Relaxed surfaces of Zr3BN (Cmcm)

Miller indices refer to the conventional cell with roughly a = 3.4 Å, b = 10.8 Å, c = 8.4 Å. A slab's termination, or an adsorbate's site, needn't be the most stable one. Unless it was free, the lattice is the bulk crystal's, which may come from another functional.

A (011) slab (6 B, 6 N and 18 Zr atoms), relaxed in r2SCAN:
30
Lattice="3.3546 0 0 0 13.5924 0 0 0 24.2689" pbc="T T F"
Zr 0 0.825 7.642
Zr 1.677 3.603 7.807
Zr 1.677 6.89 8.407
N 0 8.315 8.663
N 1.677 1.603 8.789
B 0 4.917 8.95
Zr 1.677 9.903 9.202
B 0 11.769 9.261
Zr 1.677 13.278 10.021
Zr 0 2.438 10.169
Zr 1.677 5.028 10.839
Zr 0 7.781 10.935
Zr 0 11.16 11.629
B 1.677 9.204 11.994
N 0 5.878 12.134
N 1.677 12.675 12.134
B 1.677 2.553 12.275
Zr 0 0.597 12.64
Zr 0 3.976 13.334
Zr 1.677 6.729 13.43
Zr 0 9.319 14.1
Zr 1.677 12.071 14.248
B 0 13.58 15.008
Zr 1.677 1.854 15.067
B 0 6.84 15.319
N 1.677 10.153 15.48
N 0 3.441 15.606
Zr 1.677 4.867 15.862
Zr 1.677 8.153 16.462
Zr 0 10.932 16.627

A (011) slab with F added as an adsorbate (12 B, 1 F, 12 N and 36 Zr atoms), relaxed in r2SCAN with the first 34 atoms held:
61
Lattice="6.7093 0 0 0 13.5924 0 0 0 24.2689" pbc="T T F"
Zr 0 0.825 6.392
Zr 3.355 0.825 6.392
Zr 1.677 3.603 6.557
Zr 5.032 3.603 6.557
Zr 1.677 6.89 7.157
Zr 5.032 6.89 7.157
N 0 8.315 7.413
N 3.355 8.315 7.413
N 1.677 1.603 7.539
N 5.032 1.603 7.539
B 0 4.917 7.7
B 3.355 4.917 7.7
Zr 1.677 9.903 7.952
Zr 5.032 9.903 7.952
B 0 11.769 8.011
B 3.355 11.769 8.011
Zr 1.677 13.278 8.771
Zr 5.032 13.278 8.771
Zr 0 2.438 8.919
Zr 3.355 2.438 8.919
Zr 1.677 5.028 9.589
Zr 5.032 5.028 9.589
Zr 0 7.781 9.685
Zr 3.355 7.781 9.685
Zr 0 11.16 10.379
Zr 3.355 11.16 10.379
B 1.677 9.204 10.744
B 5.032 9.204 10.744
N 0 5.878 10.884
N 3.355 5.878 10.884
N 1.677 12.675 10.884
N 5.032 12.675 10.884
B 1.677 2.553 11.025
B 5.032 2.553 11.025
Zr 3.357 0.599 11.38
Zr 6.707 0.598 11.38
Zr 0 3.984 12.082
Zr 3.355 3.984 12.082
Zr 1.677 6.737 12.17
Zr 5.032 6.739 12.172
Zr 3.366 9.321 12.859
Zr 6.698 9.32 12.859
Zr 1.678 12.081 12.998
Zr 5.033 12.079 13.024
B 0.012 0.009 13.732
B 3.344 0.009 13.733
Zr 1.678 1.861 13.803
Zr 5.033 1.864 13.811
B 3.362 6.821 14.05
B 6.702 6.821 14.051
N 5.033 10.162 14.237
N 1.678 10.151 14.268
N 3.358 3.434 14.352
N 6.705 3.434 14.352
Zr 1.677 4.852 14.608
Zr 5.031 4.867 14.614
Zr 1.678 8.075 15.182
Zr 5.032 8.165 15.227
Zr 0.04 10.89 15.469
Zr 3.317 10.891 15.469
F 1.679 11.456 16.772

A (023) slab (16 B, 16 N and 48 Zr atoms), relaxed in r2SCAN:
80
Lattice="3.3546 0 0 0 36.2392 0 0 0 24.89" pbc="T T F"
N 0 34.291 7.939
Zr 1.677 4.599 8.522
Zr 1.677 7.875 8.505
N 0 9.321 8.498
B 0 12.698 8.634
Zr 1.677 35.201 8.643
Zr 0 1.922 8.663
Zr 0 22.653 8.7
Zr 0 25.942 8.669
N 1.677 27.379 8.653
Zr 1.677 10.924 8.797
B 1.677 30.73 8.799
Zr 1.677 14.284 8.877
Zr 0 17.382 8.889
Zr 1.677 19.85 8.92
Zr 0 29.011 8.898
Zr 0 32.426 8.957
B 0 6.089 9.437
B 1.677 24.133 9.606
N 1.677 2.814 9.843
N 0 20.964 10.04
B 1.677 17.756 10.723
Zr 0 9.176 10.832
B 0 35.711 10.874
Zr 0 12.643 10.966
Zr 1.677 27.305 10.992
Zr 0 3.865 11.05
N 1.677 14.218 11.074
Zr 1.677 30.749 11.123
Zr 1.677 21.992 11.233
N 0 32.296 11.247
Zr 1.677 1.115 11.342
Zr 1.677 6.49 11.259
Zr 0 15.825 11.324
Zr 0 24.614 11.425
Zr 1.677 33.856 11.437
Zr 0 19.288 11.541
B 1.677 10.751 11.658
B 0 28.863 11.835
N 0 7.572 12.365
N 1.677 25.706 12.525
B 1.677 4.414 13.055
B 0 22.526 13.232
Zr 1.677 13.99 13.349
Zr 1.677 8.664 13.465
Zr 0 32.163 13.548
Zr 0 35.66 13.453
N 1.677 0.982 13.643
Zr 1.677 17.452 13.566
Zr 0 26.788 13.631
Zr 0 11.285 13.657
Zr 0 2.529 13.767
N 0 19.06 13.816
Zr 1.677 29.413 13.84
Zr 0 5.973 13.898
Zr 1.677 20.634 13.924
B 1.677 33.806 14.016
Zr 1.677 24.101 14.058
B 0 15.522 14.167
N 1.677 12.314 14.85
N 0 30.464 15.047
B 0 9.145 15.284
B 1.677 27.189 15.453
Zr 1.677 0.852 15.933
Zr 1.677 4.266 15.992
Zr 0 13.427 15.97
Zr 1.677 15.895 16.001
Zr 0 18.993 16.013
B 0 2.547 16.091
Zr 0 22.354 16.093
N 0 5.899 16.237
Zr 1.677 7.335 16.221
Zr 1.677 10.624 16.19
Zr 1.677 31.356 16.227
Zr 0 34.316 16.247
B 1.677 20.58 16.256
N 1.677 23.957 16.392
Zr 0 25.402 16.385
Zr 0 28.679 16.368
N 1.677 35.226 16.951

A (023) slab with F added as an adsorbate (32 B, 1 F, 32 N and 96 Zr atoms), relaxed in r2SCAN with the first 82 atoms held:
161
Lattice="6.7093 0 0 0 36.2392 0 0 0 24.89" pbc="T T F"
N 0 34.291 6.689
N 3.355 34.291 6.689
N 0 9.321 7.248
N 3.355 9.321 7.248
Zr 1.677 4.599 7.272
Zr 5.032 4.599 7.272
Zr 1.677 7.875 7.255
Zr 5.032 7.875 7.255
Zr 0 1.922 7.413
Zr 3.355 1.922 7.413
B 0 12.698 7.384
B 3.355 12.698 7.384
Zr 0 25.942 7.419
Zr 3.355 25.942 7.419
N 1.677 27.379 7.403
N 5.032 27.379 7.403
Zr 1.677 35.201 7.393
Zr 5.032 35.201 7.393
Zr 1.677 10.924 7.547
Zr 5.032 10.924 7.547
Zr 0 22.653 7.45
Zr 3.355 22.653 7.45
B 1.677 30.73 7.549
B 5.032 30.73 7.549
Zr 1.677 14.284 7.627
Zr 5.032 14.284 7.627
Zr 0 17.382 7.639
Zr 3.355 17.382 7.639
Zr 0 29.011 7.648
Zr 3.355 29.011 7.648
Zr 1.677 19.85 7.67
Zr 5.032 19.85 7.67
Zr 0 32.426 7.707
Zr 3.355 32.426 7.707
B 0 6.089 8.187
B 3.355 6.089 8.187
B 1.677 24.133 8.356
B 5.032 24.133 8.356
N 1.677 2.814 8.593
N 5.032 2.814 8.593
N 0 20.964 8.79
N 3.355 20.964 8.79
B 1.677 17.756 9.473
B 5.032 17.756 9.473
Zr 0 9.176 9.582
Zr 3.355 9.176 9.582
B 0 35.711 9.624
B 3.355 35.711 9.624
Zr 0 12.643 9.716
Zr 3.355 12.643 9.716
Zr 1.677 27.305 9.742
Zr 5.032 27.305 9.742
Zr 0 3.865 9.8
Zr 3.355 3.865 9.8
N 1.677 14.218 9.824
N 5.032 14.218 9.824
Zr 1.677 30.749 9.873
Zr 5.032 30.749 9.873
Zr 1.677 6.49 10.009
Zr 5.032 6.49 10.009
Zr 1.677 21.992 9.983
Zr 5.032 21.992 9.983
N 0 32.296 9.997
N 3.355 32.296 9.997
Zr 1.677 1.115 10.092
Zr 5.032 1.115 10.092
Zr 0 15.825 10.074
Zr 3.355 15.825 10.074
Zr 0 24.614 10.175
Zr 3.355 24.614 10.175
Zr 1.677 33.856 10.187
Zr 5.032 33.856 10.187
Zr 0 19.288 10.291
Zr 3.355 19.288 10.291
B 1.677 10.751 10.408
B 5.032 10.751 10.408
B 0 28.863 10.585
B 3.355 28.863 10.585
N 0 7.572 11.115
N 3.355 7.572 11.115
N 1.677 25.706 11.275
N 5.032 25.706 11.275
B 1.677 4.462 11.81
B 5.032 4.461 11.808
B 0.001 22.511 11.986
B 3.354 22.511 11.986
Zr 1.677 14.002 12.099
Zr 5.032 14.002 12.099
Zr 1.677 8.681 12.207
Zr 5.032 8.681 12.207
Zr 1.677 17.447 12.309
Zr 5.032 17.448 12.309
N 1.677 1.033 12.443
N 5.032 1.042 12.442
Zr 0 11.299 12.404
Zr 3.355 11.299 12.404
Zr 3.358 26.765 12.373
Zr 6.706 26.765 12.373
Zr 0.007 32.185 12.395
Zr 3.347 32.185 12.395
Zr 0.005 35.637 12.36
Zr 3.35 35.637 12.36
Zr 0.001 2.593 12.502
Zr 3.354 2.593 12.502
B 1.677 33.863 12.51
B 5.032 33.868 12.474
N 0 19.046 12.56
N 3.355 19.046 12.56
Zr 1.677 29.396 12.602
Zr 5.032 29.365 12.601
Zr 0 6.011 12.654
Zr 3.354 6.011 12.654
Zr 1.677 20.614 12.671
Zr 5.032 20.615 12.672
Zr 1.677 24.098 12.813
Zr 5.032 24.09 12.808
B 0 15.524 12.93
B 3.355 15.524 12.93
N 1.677 12.329 13.595
N 5.032 12.329 13.595
N 0.008 30.367 13.865
N 3.347 30.367 13.865
B 0 9.183 14.02
B 3.354 9.183 14.02
B 1.677 27.062 14.193
B 5.032 27.103 14.191
Zr 1.677 0.999 14.646
Zr 5.032 1.002 14.647
Zr 1.677 4.335 14.728
Zr 5.032 4.333 14.73
Zr 0 13.444 14.719
Zr 3.354 13.444 14.719
Zr 5.032 34.199 14.68
B 3.356 2.665 14.834
B 6.708 2.665 14.834
Zr 1.677 15.903 14.758
Zr 5.032 15.903 14.758
Zr 0 18.966 14.76
Zr 3.355 18.966 14.76
Zr 0.002 22.319 14.837
Zr 3.353 22.319 14.837
Zr 1.677 34.182 14.818
N 0.014 35.59 14.761
N 3.34 35.59 14.761
Zr 1.677 10.651 14.941
Zr 5.032 10.651 14.94
N 0 5.974 15
N 3.355 5.974 15
Zr 1.677 7.391 14.978
Zr 5.032 7.39 14.978
B 1.677 20.544 15.003
B 5.032 20.544 15.003
Zr 5.032 31.146 15.006
N 1.677 23.892 15.148
N 5.032 23.898 15.141
Zr 3.356 25.341 15.147
Zr 6.707 25.341 15.147
Zr 0.015 28.53 15.126
Zr 3.34 28.53 15.126
Zr 1.677 31.205 15.078
F 1.677 32.791 16.484

A (023) slab (32 B, 32 N and 96 Zr atoms), relaxed in r2SCAN with the first 82 atoms held:
160
Lattice="6.7093 0 0 0 36.2392 0 0 0 24.89" pbc="T T F"
N 0 34.291 6.689
N 3.355 34.291 6.689
N 0 9.321 7.248
N 3.355 9.321 7.248
Zr 1.677 4.599 7.272
Zr 5.032 4.599 7.272
Zr 1.677 7.875 7.255
Zr 5.032 7.875 7.255
Zr 0 1.922 7.413
Zr 3.355 1.922 7.413
B 0 12.698 7.384
B 3.355 12.698 7.384
Zr 0 25.942 7.419
Zr 3.355 25.942 7.419
N 1.677 27.379 7.403
N 5.032 27.379 7.403
Zr 1.677 35.201 7.393
Zr 5.032 35.201 7.393
Zr 1.677 10.924 7.547
Zr 5.032 10.924 7.547
Zr 0 22.653 7.45
Zr 3.355 22.653 7.45
B 1.677 30.73 7.549
B 5.032 30.73 7.549
Zr 1.677 14.284 7.627
Zr 5.032 14.284 7.627
Zr 0 17.382 7.639
Zr 3.355 17.382 7.639
Zr 0 29.011 7.648
Zr 3.355 29.011 7.648
Zr 1.677 19.85 7.67
Zr 5.032 19.85 7.67
Zr 0 32.426 7.707
Zr 3.355 32.426 7.707
B 0 6.089 8.187
B 3.355 6.089 8.187
B 1.677 24.133 8.356
B 5.032 24.133 8.356
N 1.677 2.814 8.593
N 5.032 2.814 8.593
N 0 20.964 8.79
N 3.355 20.964 8.79
B 1.677 17.756 9.473
B 5.032 17.756 9.473
Zr 0 9.176 9.582
Zr 3.355 9.176 9.582
B 0 35.711 9.624
B 3.355 35.711 9.624
Zr 0 12.643 9.716
Zr 3.355 12.643 9.716
Zr 1.677 27.305 9.742
Zr 5.032 27.305 9.742
Zr 0 3.865 9.8
Zr 3.355 3.865 9.8
N 1.677 14.218 9.824
N 5.032 14.218 9.824
Zr 1.677 30.749 9.873
Zr 5.032 30.749 9.873
Zr 1.677 6.49 10.009
Zr 5.032 6.49 10.009
Zr 1.677 21.992 9.983
Zr 5.032 21.992 9.983
N 0 32.296 9.997
N 3.355 32.296 9.997
Zr 1.677 1.115 10.092
Zr 5.032 1.115 10.092
Zr 0 15.825 10.074
Zr 3.355 15.825 10.074
Zr 0 24.614 10.175
Zr 3.355 24.614 10.175
Zr 1.677 33.856 10.187
Zr 5.032 33.856 10.187
Zr 0 19.288 10.291
Zr 3.355 19.288 10.291
B 1.677 10.751 10.408
B 5.032 10.751 10.408
B 0 28.863 10.585
B 3.355 28.863 10.585
N 0 7.572 11.115
N 3.355 7.572 11.115
N 1.677 25.706 11.275
N 5.032 25.706 11.275
B 1.677 4.452 11.809
B 5.032 4.452 11.811
B 0 22.515 11.986
B 3.354 22.515 11.986
Zr 1.677 14 12.099
Zr 5.032 14 12.099
Zr 1.677 8.68 12.207
Zr 5.032 8.68 12.207
Zr 1.677 17.449 12.311
Zr 5.032 17.449 12.311
N 1.677 1.025 12.444
N 5.032 1.025 12.444
Zr 0 11.298 12.404
Zr 3.355 11.298 12.404
Zr 0 26.769 12.375
Zr 3.355 26.769 12.375
Zr 0 32.177 12.363
Zr 3.355 32.177 12.363
Zr 0 35.627 12.368
Zr 3.354 35.627 12.368
Zr 0 2.584 12.504
Zr 3.355 2.584 12.504
B 1.677 33.842 12.5
B 5.032 33.842 12.501
N 0 19.05 12.562
N 3.355 19.05 12.562
Zr 1.677 29.388 12.606
Zr 5.032 29.387 12.606
Zr 0 6.006 12.652
Zr 3.355 6.006 12.652
Zr 1.677 20.62 12.672
Zr 5.032 20.62 12.672
Zr 1.677 24.099 12.812
Zr 5.032 24.098 12.811
B 0 15.524 12.927
B 3.355 15.524 12.927
N 1.677 12.327 13.595
N 5.032 12.328 13.595
N 0 30.398 13.853
N 3.354 30.398 13.853
B 0 9.182 14.019
B 3.354 9.182 14.019
B 1.677 27.099 14.193
B 5.032 27.1 14.192
Zr 1.677 0.985 14.647
Zr 5.032 0.985 14.648
Zr 1.677 4.329 14.739
Zr 5.032 4.329 14.74
Zr 0 13.442 14.72
Zr 3.354 13.442 14.72
B 0 2.663 14.829
B 3.355 2.663 14.829
Zr 1.677 15.903 14.754
Zr 5.032 15.903 14.755
Zr 0 18.974 14.761
Zr 3.355 18.974 14.761
Zr 0 22.329 14.84
Zr 3.355 22.329 14.84
Zr 1.677 34.179 14.752
Zr 5.032 34.18 14.752
N 0 35.591 14.77
N 3.355 35.591 14.77
Zr 1.677 10.649 14.941
Zr 5.032 10.649 14.94
N 0 5.972 15.001
N 3.355 5.972 15.001
Zr 1.677 7.388 14.977
Zr 5.032 7.389 14.976
B 1.677 20.554 15.004
B 5.032 20.553 15.004
Zr 1.677 31.189 15.047
Zr 5.032 31.189 15.047
N 1.677 23.909 15.145
N 5.032 23.909 15.145
Zr 0 25.356 15.147
Zr 3.355 25.356 15.147
Zr 0 28.558 15.126
Zr 3.355 28.558 15.126

A (011) slab with H added as an adsorbate (12 B, 1 H, 12 N and 36 Zr atoms), relaxed in r2SCAN with the first 34 atoms held:
61
Lattice="6.7093 0 0 0 13.5924 0 0 0 24.2689" pbc="T T F"
Zr 0 0.825 6.392
Zr 3.355 0.825 6.392
Zr 1.677 3.603 6.557
Zr 5.032 3.603 6.557
Zr 1.677 6.89 7.157
Zr 5.032 6.89 7.157
N 0 8.315 7.413
N 3.355 8.315 7.413
N 1.677 1.603 7.539
N 5.032 1.603 7.539
B 0 4.917 7.7
B 3.355 4.917 7.7
Zr 1.677 9.903 7.952
Zr 5.032 9.903 7.952
B 0 11.769 8.011
B 3.355 11.769 8.011
Zr 1.677 13.278 8.771
Zr 5.032 13.278 8.771
Zr 0 2.438 8.919
Zr 3.355 2.438 8.919
Zr 1.677 5.028 9.589
Zr 5.032 5.028 9.589
Zr 0 7.781 9.685
Zr 3.355 7.781 9.685
Zr 0 11.16 10.379
Zr 3.355 11.16 10.379
B 1.677 9.204 10.744
B 5.032 9.204 10.744
N 0 5.878 10.884
N 3.355 5.878 10.884
N 1.677 12.675 10.884
N 5.032 12.675 10.884
B 1.677 2.553 11.025
B 5.032 2.553 11.025
Zr 3.357 0.596 11.389
Zr 6.707 0.596 11.389
Zr 0 3.982 12.085
Zr 3.355 3.982 12.085
Zr 1.677 6.736 12.175
Zr 5.032 6.735 12.177
Zr 3.36 9.322 12.859
Zr 6.704 9.322 12.859
Zr 1.677 12.076 12.99
Zr 5.032 12.068 13.014
Zr 1.677 1.853 13.815
Zr 5.032 1.858 13.813
B 0 13.58 13.752
B 3.354 13.58 13.752
B 3.36 6.833 14.065
B 6.704 6.833 14.065
N 1.677 10.147 14.235
N 5.032 10.163 14.243
N 0 3.435 14.356
N 3.355 3.435 14.356
Zr 1.677 4.858 14.61
Zr 5.032 4.868 14.613
Zr 1.677 8.113 15.2
Zr 5.032 8.176 15.219
Zr 0.065 10.945 15.426
Zr 3.289 10.945 15.426
H 1.677 11.391 16.625

A (011) slab with H added as an adsorbate (12 B, 1 H, 12 N and 36 Zr atoms), relaxed in r2SCAN with the first 34 atoms held:
61
Lattice="6.7093 0 0 0 13.5924 0 0 0 24.2689" pbc="T T F"
Zr 0 0.825 6.392
Zr 3.355 0.825 6.392
Zr 1.677 3.603 6.557
Zr 5.032 3.603 6.557
Zr 1.677 6.89 7.157
Zr 5.032 6.89 7.157
N 0 8.315 7.413
N 3.355 8.315 7.413
N 1.677 1.603 7.539
N 5.032 1.603 7.539
B 0 4.917 7.7
B 3.355 4.917 7.7
Zr 1.677 9.903 7.952
Zr 5.032 9.903 7.952
B 0 11.769 8.011
B 3.355 11.769 8.011
Zr 1.677 13.278 8.771
Zr 5.032 13.278 8.771
Zr 0 2.438 8.919
Zr 3.355 2.438 8.919
Zr 1.677 5.028 9.589
Zr 5.032 5.028 9.589
Zr 0 7.781 9.685
Zr 3.355 7.781 9.685
Zr 0 11.16 10.379
Zr 3.355 11.16 10.379
B 1.677 9.204 10.744
B 5.032 9.204 10.744
N 0 5.878 10.884
N 3.355 5.878 10.884
N 1.677 12.675 10.884
N 5.032 12.675 10.884
B 1.677 2.553 11.025
B 5.032 2.553 11.025
Zr 0 0.6 11.389
Zr 3.355 0.595 11.401
Zr 0 3.986 12.09
Zr 3.355 3.978 12.088
Zr 1.679 6.732 12.177
Zr 5.03 6.732 12.177
Zr 3.355 9.32 12.836
Zr 0 9.304 12.854
Zr 1.679 12.065 13
Zr 5.03 12.065 13
B 0 13.587 13.735
Zr 1.677 1.861 13.814
Zr 5.032 1.861 13.814
B 3.355 13.555 13.784
B 0 6.821 14.032
B 3.354 6.872 14.056
N 1.688 10.144 14.233
N 5.021 10.144 14.231
N 0 3.44 14.364
N 3.355 3.45 14.36
Zr 1.676 4.87 14.62
Zr 5.033 4.87 14.62
Zr 1.676 8.154 15.21
Zr 5.033 8.154 15.211
Zr 6.708 10.915 15.371
Zr 3.355 11.016 15.376
H 3.354 9.106 16.208

A (011) slab with H added as an adsorbate (12 B, 1 H, 12 N and 36 Zr atoms), relaxed in r2SCAN with the first 34 atoms held:
61
Lattice="6.7093 0 0 0 13.5924 0 0 0 24.2689" pbc="T T F"
Zr 0 0.825 6.392
Zr 3.355 0.825 6.392
Zr 1.677 3.603 6.557
Zr 5.032 3.603 6.557
Zr 1.677 6.89 7.157
Zr 5.032 6.89 7.157
N 0 8.315 7.413
N 3.355 8.315 7.413
N 1.677 1.603 7.539
N 5.032 1.603 7.539
B 0 4.917 7.7
B 3.355 4.917 7.7
Zr 1.677 9.903 7.952
Zr 5.032 9.903 7.952
B 0 11.769 8.011
B 3.355 11.769 8.011
Zr 1.677 13.278 8.771
Zr 5.032 13.278 8.771
Zr 0 2.438 8.919
Zr 3.355 2.438 8.919
Zr 1.677 5.028 9.589
Zr 5.032 5.028 9.589
Zr 0 7.781 9.685
Zr 3.355 7.781 9.685
Zr 0 11.16 10.379
Zr 3.355 11.16 10.379
B 1.677 9.204 10.744
B 5.032 9.204 10.744
N 0 5.878 10.884
N 3.355 5.878 10.884
N 1.677 12.675 10.884
N 5.032 12.675 10.884
B 1.677 2.553 11.025
B 5.032 2.553 11.025
Zr 0.001 0.599 11.383
Zr 3.354 0.599 11.383
Zr 0.002 3.984 12.085
Zr 3.353 3.984 12.085
Zr 1.677 6.735 12.17
Zr 5.032 6.728 12.181
Zr 3.358 9.313 12.833
Zr 6.706 9.313 12.833
Zr 1.677 12.077 13.017
Zr 5.032 12.085 13.011
B 3.359 0.004 13.743
B 6.705 0.004 13.743
Zr 1.677 1.867 13.812
Zr 5.032 1.861 13.808
B 0.008 6.818 14.063
B 3.346 6.818 14.063
N 1.677 10.133 14.156
N 5.032 10.176 14.263
N 0.002 3.437 14.355
N 3.353 3.437 14.355
Zr 1.677 4.871 14.615
Zr 5.032 4.864 14.618
Zr 5.032 8.128 15.18
Zr 1.677 8.169 15.222
Zr 0.04 10.829 15.428
Zr 3.315 10.829 15.428
H 1.677 10.114 16.615

A (011) slab with N added as an adsorbate (12 B, 13 N and 36 Zr atoms), relaxed in r2SCAN with the first 34 atoms held:
61
Lattice="6.7093 0 0 0 13.5924 0 0 0 24.2689" pbc="T T F"
Zr 0 0.825 6.392
Zr 3.355 0.825 6.392
Zr 1.677 3.603 6.557
Zr 5.032 3.603 6.557
Zr 1.677 6.89 7.157
Zr 5.032 6.89 7.157
N 0 8.315 7.413
N 3.355 8.315 7.413
N 1.677 1.603 7.539
N 5.032 1.603 7.539
B 0 4.917 7.7
B 3.355 4.917 7.7
Zr 1.677 9.903 7.952
Zr 5.032 9.903 7.952
B 0 11.769 8.011
B 3.355 11.769 8.011
Zr 1.677 13.278 8.771
Zr 5.032 13.278 8.771
Zr 0 2.438 8.919
Zr 3.355 2.438 8.919
Zr 1.677 5.028 9.589
Zr 5.032 5.028 9.589
Zr 0 7.781 9.685
Zr 3.355 7.781 9.685
Zr 0 11.16 10.379
Zr 3.355 11.16 10.379
B 1.677 9.204 10.744
B 5.032 9.204 10.744
N 0 5.878 10.884
N 3.355 5.878 10.884
N 1.677 12.675 10.884
N 5.032 12.675 10.884
B 1.677 2.553 11.025
B 5.032 2.553 11.025
Zr 0 0.597 11.383
Zr 3.355 0.59 11.388
Zr 0 4.004 12.1
Zr 3.354 3.988 12.109
Zr 1.694 6.729 12.152
Zr 5.015 6.729 12.152
Zr 0 9.313 12.842
Zr 3.355 9.302 12.861
Zr 1.671 12.065 13.006
Zr 5.038 12.066 13.006
B 0 0.001 13.735
Zr 1.684 1.869 13.822
Zr 5.025 1.869 13.822
B 3.355 13.567 13.755
B 0 6.7 13.921
B 3.355 6.77 14.093
N 1.692 10.122 14.24
N 5.017 10.122 14.238
N 0 3.389 14.337
N 3.355 3.398 14.376
Zr 1.627 4.876 14.653
Zr 5.082 4.876 14.653
Zr 1.604 8.053 15.199
Zr 5.105 8.054 15.2
N 0 6.408 15.403
Zr 0 10.829 15.396
Zr 3.355 10.879 15.392

A (011) slab with N added as an adsorbate (12 B, 13 N and 36 Zr atoms), relaxed in r2SCAN with the first 34 atoms held:
61
Lattice="6.7093 0 0 0 13.5924 0 0 0 24.2689" pbc="T T F"
Zr 0 0.825 6.392
Zr 3.355 0.825 6.392
Zr 1.677 3.603 6.557
Zr 5.032 3.603 6.557
Zr 1.677 6.89 7.157
Zr 5.032 6.89 7.157
N 0 8.315 7.413
N 3.355 8.315 7.413
N 1.677 1.603 7.539
N 5.032 1.603 7.539
B 0 4.917 7.7
B 3.355 4.917 7.7
Zr 1.677 9.903 7.952
Zr 5.032 9.903 7.952
B 0 11.769 8.011
B 3.355 11.769 8.011
Zr 1.677 13.278 8.771
Zr 5.032 13.278 8.771
Zr 0 2.438 8.919
Zr 3.355 2.438 8.919
Zr 1.677 5.028 9.589
Zr 5.032 5.028 9.589
Zr 0 7.781 9.685
Zr 3.355 7.781 9.685
Zr 0 11.16 10.379
Zr 3.355 11.16 10.379
B 1.677 9.204 10.744
B 5.032 9.204 10.744
N 0 5.878 10.884
N 3.355 5.878 10.884
N 1.677 12.675 10.884
N 5.032 12.675 10.884
B 1.677 2.553 11.025
B 5.032 2.553 11.025
Zr 0 0.601 11.376
Zr 3.355 0.593 11.38
Zr 0 3.986 12.09
Zr 3.355 3.994 12.09
Zr 1.675 6.739 12.18
Zr 5.035 6.739 12.18
Zr 0 9.333 12.784
Zr 3.355 9.295 12.852
Zr 1.666 12.084 13.02
Zr 5.044 12.084 13.02
B 0 0.027 13.717
B 3.355 0.005 13.725
Zr 1.675 1.858 13.808
Zr 5.035 1.858 13.808
B 3.355 6.772 14.035
B 0 6.841 14.064
N 1.652 10.111 14.229
N 5.057 10.111 14.229
N 0 3.435 14.358
N 3.355 3.434 14.36
Zr 1.683 4.856 14.621
Zr 5.026 4.856 14.621
Zr 1.603 8.144 15.308
Zr 5.106 8.144 15.308
Zr 3.354 10.907 15.349
Zr 0 10.796 15.53
N 0 9.001 16.403
